Relaxed surfaces of SnSi17Ta36C18 (P-6m2)

Miller indices refer to the conventional cell with roughly a = 9.7 Å, c = 12.3 Å. A slab's termination, or an adsorbate's site, needn't be the most stable one. Unless it was free, the lattice is the bulk crystal's, which may come from another functional.

A (10-10) slab (36 C, 34 Si, 2 Sn and 72 Ta atoms), relaxed in r2SCAN with the first 78 atoms held:
144
Lattice="9.66 0 0 0 12.3168 0 0 0 32.5713" pbc="T T F"
C 1.607 3.068 12.099
C 4.83 3.119 12.072
C 8.053 3.068 12.099
C 1.607 9.249 12.099
C 4.83 9.198 12.072
C 8.053 9.249 12.099
Si 0 0 13.027
Si 3.261 0 13.015
Si 6.399 0 13.015
Ta 0 4.242 13.027
Ta 3.203 4.292 13.022
Ta 6.457 4.292 13.022
Ta 3.203 8.025 13.022
Ta 6.457 8.025 13.022
Ta 0 8.075 13.027
Ta 4.83 1.982 13.899
Si 1.583 6.158 13.941
Si 4.83 6.158 13.937
Si 8.077 6.158 13.941
Ta 4.83 10.335 13.899
Ta 1.624 1.873 13.965
Ta 8.036 1.873 13.965
Ta 1.624 10.444 13.965
Ta 8.036 10.444 13.965
C 0 3.068 14.883
C 3.214 3.112 14.883
C 6.446 3.112 14.883
C 0 9.249 14.883
C 3.214 9.205 14.883
C 6.446 9.205 14.883
Sn 4.83 0 15.816
Ta 1.597 4.292 15.803
Ta 4.83 4.305 15.816
Ta 8.063 4.292 15.803
Ta 1.597 8.025 15.803
Ta 4.83 8.012 15.816
Ta 8.063 8.025 15.803
Si 1.62 0 15.857
Si 8.04 0 15.857
Ta 0 1.898 16.749
Si 0 6.158 16.735
Ta 0 10.419 16.749
Ta 3.17 1.982 16.774
Ta 6.49 1.982 16.774
Si 3.202 6.158 16.755
Si 6.458 6.158 16.755
Ta 3.17 10.335 16.774
Ta 6.49 10.335 16.774
C 1.588 3.119 17.688
C 4.83 3.112 17.681
C 8.072 3.119 17.688
C 1.588 9.198 17.688
C 4.83 9.205 17.681
C 8.072 9.198 17.688
Si 0 0 18.604
Si 3.189 0 18.575
Si 6.471 0 18.575
Ta 0 4.295 18.604
Ta 3.224 4.292 18.622
Ta 6.436 4.292 18.622
Ta 0 8.022 18.604
Ta 3.224 8.025 18.622
Ta 6.436 8.025 18.622
Ta 1.607 1.898 19.532
Ta 4.83 1.873 19.517
Ta 8.053 1.898 19.532
Si 1.619 6.158 19.539
Si 8.041 6.158 19.539
Ta 1.607 10.419 19.532
Ta 4.83 10.444 19.517
Ta 8.053 10.419 19.532
Si 4.83 6.158 19.565
C 0 3.119 20.438
C 0 9.198 20.438
C 3.223 3.068 20.465
C 6.437 3.068 20.465
C 3.223 9.249 20.465
C 6.437 9.249 20.465
Sn 0 0 6.895
Si 3.17 0 7.546
Si 6.49 0 7.546
Ta 1.616 1.838 8.534
Ta 4.83 1.786 8.55
Ta 8.044 1.838 8.534
Ta 1.616 10.479 8.534
Ta 4.83 10.531 8.55
Ta 8.044 10.479 8.534
C 3.212 3.093 9.234
C 6.448 3.093 9.234
C 3.212 9.224 9.234
C 6.448 9.224 9.234
C 0 3.075 9.271
C 0 9.242 9.271
Ta 4.83 4.177 10.246
Ta 4.83 8.14 10.246
Si 1.638 0 10.256
Si 4.83 0 10.303
Si 8.022 0 10.256
Ta 1.604 4.177 10.274
Ta 8.056 4.177 10.274
Ta 1.604 8.14 10.274
Ta 8.056 8.14 10.274
Si 0 6.158 11.024
Si 3.219 6.158 10.998
Si 6.441 6.158 10.998
Ta 0 1.822 11.192
Ta 3.227 1.857 11.208
Ta 6.433 1.857 11.208
Ta 0 10.495 11.192
Ta 3.227 10.46 11.208
Ta 6.433 10.46 11.208
Ta 1.616 4.317 21.356
Ta 4.83 4.295 21.359
Ta 8.044 4.317 21.356
Ta 1.616 8 21.356
Ta 4.83 8.021 21.359
Ta 8.044 8 21.356
Si 1.59 0 21.539
Si 4.83 0 21.543
Si 8.07 0 21.539
Ta 0 1.999 22.275
Ta 3.214 1.971 22.291
Ta 6.446 1.971 22.291
Si 0 6.158 22.265
Si 3.23 6.158 22.275
Si 6.43 6.158 22.275
Ta 0 10.317 22.275
Ta 3.214 10.346 22.291
Ta 6.446 10.346 22.291
C 1.609 3.073 23.306
C 4.83 3.057 23.309
C 8.051 3.073 23.306
C 1.609 9.244 23.306
C 8.051 9.244 23.306
C 4.83 9.26 23.309
Ta 3.223 4.341 24.016
Ta 6.437 4.341 24.016
Ta 0 4.358 24.016
Ta 0 7.959 24.016
Ta 3.223 7.976 24.016
Ta 6.437 7.976 24.016
Si 1.624 6.158 25.042
Si 4.83 6.158 25.042
Si 8.036 6.158 25.042

A (10-11) slab (36 C, 34 Si, 2 Sn and 72 Ta atoms), relaxed in r2SCAN with the first 51 atoms held:
144
Lattice="9.66 0 0 4.83 14.8893 0 0 0 28.7157" pbc="T T F"
C 8.053 10.114 12.043
C 11.267 10.114 12.043
C 4.83 10.172 12.05
Ta 8.036 8.078 12.915
Ta 11.284 8.078 12.915
Ta 4.83 8.205 12.922
Si 6.449 13.191 13.013
Si 9.66 13.177 13.035
Si 12.871 13.191 13.013
Ta 3.17 3.31 13.073
Ta 6.49 3.31 13.073
Ta 9.66 3.394 13.099
C 1.588 1.856 13.189
C 4.83 1.866 13.188
C 8.072 1.856 13.189
Ta 3.224 0.361 13.303
Ta 6.436 0.361 13.303
Ta 9.66 0.368 13.287
Sn 4.83 5.488 13.394
Si 8.04 5.465 13.428
Si 11.28 5.465 13.428
Ta 6.457 10.609 13.494
Ta 9.66 10.565 13.47
Ta 12.863 10.609 13.494
C 9.66 8.55 14.345
C 3.214 8.587 14.37
C 6.446 8.587 14.37
Ta 9.66 6.534 15.232
Ta 3.17 6.589 15.3
Ta 6.49 6.589 15.3
Si 4.83 11.639 15.299
Si 8.077 11.636 15.303
Si 11.243 11.636 15.303
Ta 1.607 1.83 15.402
Ta 8.053 1.83 15.402
Ta 4.83 1.859 15.403
C 3.223 0.338 15.516
C 6.437 0.338 15.516
C 9.66 0.311 15.465
Ta 6.457 13.696 15.591
Ta 9.66 13.735 15.624
Ta 12.863 13.696 15.591
Si 3.189 3.938 15.676
Si 6.471 3.938 15.676
Si 9.66 3.922 15.7
Ta 4.83 9.05 15.813
Ta 8.063 9.046 15.795
Ta 11.257 9.046 15.795
C 4.83 7.014 16.685
C 8.072 7.017 16.695
C 11.248 7.017 16.695
C 8.011 13.191 7.666
C 11.309 13.191 7.666
Si 1.376 1.487 8.228
Si 8.284 1.487 8.228
Si 4.83 1.564 8.176
Si 4.83 8.735 8.394
Si 7.97 8.726 8.362
Si 11.35 8.726 8.362
Ta 8.03 11.319 8.422
Ta 11.29 11.319 8.422
C 4.83 5.042 8.479
Ta 4.83 11.296 8.499
C 8.061 5.108 8.575
C 11.259 5.108 8.575
Ta 3.185 3.579 8.731
Ta 6.475 3.579 8.731
Ta 3.235 6.517 8.698
Ta 6.425 6.517 8.698
Ta 9.66 6.571 8.733
Ta 9.66 13.842 8.746
Ta 9.66 3.642 8.786
Ta 6.492 13.781 8.866
Ta 12.828 13.781 8.866
C 9.66 11.672 9.726
C 6.449 11.706 9.785
C 12.871 11.706 9.785
Ta 3.221 9.642 10.613
Ta 6.439 9.642 10.613
Ta 9.66 9.611 10.602
Ta 4.83 4.898 10.746
Si 8.045 14.746 10.68
Si 11.275 14.746 10.68
Si 4.83 14.759 10.684
C 3.208 3.41 10.871
C 6.452 3.41 10.871
C 9.66 3.456 10.918
Ta 1.629 4.976 10.897
Ta 8.031 4.976 10.897
Ta 1.591 1.918 10.975
Ta 4.83 1.897 10.962
Ta 8.069 1.918 10.975
Si 3.273 7.08 11.107
Si 6.387 7.08 11.107
Si 9.66 7.064 11.136
Ta 4.83 12.177 11.214
Ta 8.058 12.15 11.205
Ta 11.262 12.15 11.205
Ta 1.618 4.971 17.503
Ta 4.83 4.964 17.487
Ta 8.042 4.971 17.503
Si 6.456 10.046 17.59
Si 12.864 10.046 17.59
Si 9.66 10.064 17.583
Ta 3.199 0.311 17.728
Ta 6.461 0.311 17.728
Ta 9.66 0.257 17.662
Ta 4.83 12.115 17.821
Ta 8.057 12.146 17.821
Ta 11.263 12.146 17.821
C 6.445 13.65 17.789
C 9.66 13.688 17.81
C 12.875 13.65 17.789
Si 1.539 2.351 18.041
Si 4.83 2.364 18.021
Si 8.121 2.351 18.041
Ta 3.224 7.5 18.13
Ta 6.436 7.5 18.13
Ta 9.66 7.516 18.119
C 9.66 5.515 18.9
C 3.232 5.423 18.95
C 6.428 5.423 18.95
Ta 9.66 3.54 19.741
Ta 3.251 3.293 19.828
Ta 6.409 3.293 19.828
Ta 6.455 13.458 19.928
Ta 9.66 13.504 19.938
Ta 12.865 13.458 19.928
Ta 6.438 10.547 20
Ta 12.882 10.547 20
Ta 9.66 10.564 19.991
C 4.83 11.991 20.144
C 8.051 12.008 20.14
C 11.269 12.008 20.14
Ta 4.83 5.755 20.287
Ta 8.058 5.801 20.264
Ta 11.262 5.801 20.264
Si 8.064 8.368 20.324
Si 11.256 8.368 20.324
Si 4.83 8.354 20.383
Si 3.156 0.67 20.478
Si 6.504 0.67 20.478
Sn 9.66 0.874 20.733
C 4.83 3.852 20.989
